Relaxed structures: BiGaO3/LaGaO3 on LSAT(001)

Each layer is strained to the substrate's lattice, and an alloy is one ordered cell. In a superlattice, the layers' middles were held while the interfaces relaxed.

Bulk LaGaO3, strained in its (001) plane, started from a⁻a⁻c⁻ tilts (LaGaO3), relaxed in r2SCAN:
{"group": "C2/c", "cell": {"a": 9.5, "b": 5.463, "c": 5.463, "beta": 124.33}, "sites": [["Ga", "4d", 0.25, 0.25, 0.5], ["La", "4e", 0, 0.2513, 0.75], ["O", "4e", 0, 0.3004, 0.25], ["O", "8f", 0.2257, 0.0389, 0.1867]]}

A superlattice of the two layers (11 Bi, 24 Ga, 13 La and 72 O atoms), relaxed in r2SCAN:
120
Lattice="5.463 0 0 0 5.463 0 0 0 46.9078" pbc="T T T"
Ga 2.716 2.71 0.01
Ga 0.015 5.442 0.01
O 3.884 1.144 0.306
O 4.31 3.875 0.306
Bi 5.424 2.493 1.94
Bi 2.77 5.224 1.94
O 0.459 0.113 1.96
O 2.272 2.844 1.96
O 3.844 1.125 3.554
O 4.35 3.857 3.554
Ga 2.732 2.726 3.89
Ga 5.462 5.458 3.89
O 1.101 1.614 4.216
O 1.631 4.345 4.216
Bi 2.697 0.213 5.833
O 3.197 2.622 5.833
Bi 0.034 2.944 5.833
O 4.997 5.354 5.833
O 1.109 1.605 7.447
O 1.623 4.337 7.447
Ga 0 0 7.777
Ga 2.732 2.732 7.777
O 3.84 1.126 8.107
O 4.354 3.858 8.107
O 0.466 0.111 9.721
Bi 5.427 2.512 9.721
O 2.265 2.843 9.721
Bi 2.767 5.244 9.721
O 3.84 1.126 11.335
O 4.354 3.858 11.335
Ga 0 0 11.665
Ga 2.732 2.732 11.665
O 1.109 1.605 11.996
O 1.623 4.337 11.996
Bi 2.696 0.219 13.61
O 3.198 2.62 13.61
Bi 0.036 2.951 13.61
O 4.997 5.352 13.61
O 1.106 1.608 15.221
O 1.627 4.342 15.228
Ga 5.461 0.001 15.551
Ga 2.733 2.729 15.552
O 3.839 1.123 15.882
O 4.354 3.858 15.888
O 0.463 0.123 17.491
Bi 5.433 2.509 17.51
O 2.27 2.831 17.487
Bi 2.767 5.239 17.489
O 3.844 1.121 19.121
O 4.337 3.86 19.137
Ga 2.721 2.721 19.434
Ga 0.006 5.461 19.435
O 1.586 4.306 19.739
O 1.122 1.595 19.773
La 2.689 0.159 21.417
O 3.172 2.677 21.382
Bi 0.025 2.96 21.387
O 5.09 5.349 21.384
O 1.181 1.558 23.039
O 1.537 4.279 23.093
Ga 5.454 0.019 23.35
Ga 2.733 2.741 23.35
O 3.914 1.197 23.645
O 4.251 3.948 23.647
O 0.362 0.064 25.31
La 5.43 2.616 25.305
O 2.366 2.769 25.314
La 2.763 5.341 25.335
O 3.962 1.228 27.004
O 4.238 3.957 26.993
Ga 0.001 0.003 27.279
Ga 2.733 2.73 27.279
O 1.232 1.504 27.566
O 1.505 4.239 27.556
La 2.7 0.114 29.243
O 3.095 2.694 29.241
La 0.032 2.845 29.238
O 5.101 5.419 29.241
O 1.225 1.51 30.92
O 1.507 4.241 30.92
Ga 0 0 31.202
Ga 2.732 2.732 31.202
O 3.956 1.222 31.485
O 4.238 3.953 31.485
O 0.363 0.042 33.166
La 5.431 2.617 33.166
O 2.369 2.774 33.166
La 2.764 5.348 33.166
O 3.956 1.222 34.847
O 4.238 3.953 34.847
Ga 0 0 35.129
Ga 2.732 2.732 35.129
O 1.225 1.51 35.411
O 1.507 4.241 35.411
La 2.699 0.115 37.092
O 3.094 2.689 37.092
La 0.032 2.846 37.092
O 5.1 5.421 37.092
O 1.223 1.512 38.773
O 1.508 4.243 38.773
Ga 0 0.001 39.055
Ga 2.732 2.733 39.055
O 3.955 1.222 39.337
O 4.239 3.954 39.336
O 0.362 0.043 41.017
La 5.432 2.621 41.017
O 2.369 2.774 41.017
La 2.763 5.352 41.017
O 3.965 1.233 42.697
O 4.229 3.964 42.697
Ga 0 0.002 42.981
Ga 2.731 2.734 42.981
O 1.231 1.504 43.258
O 1.5 4.235 43.258
La 2.699 0.126 44.934
La 0.032 2.857 44.934
O 3.098 2.679 44.954
O 5.096 5.411 44.954
O 1.167 1.548 46.601
O 1.564 4.28 46.601
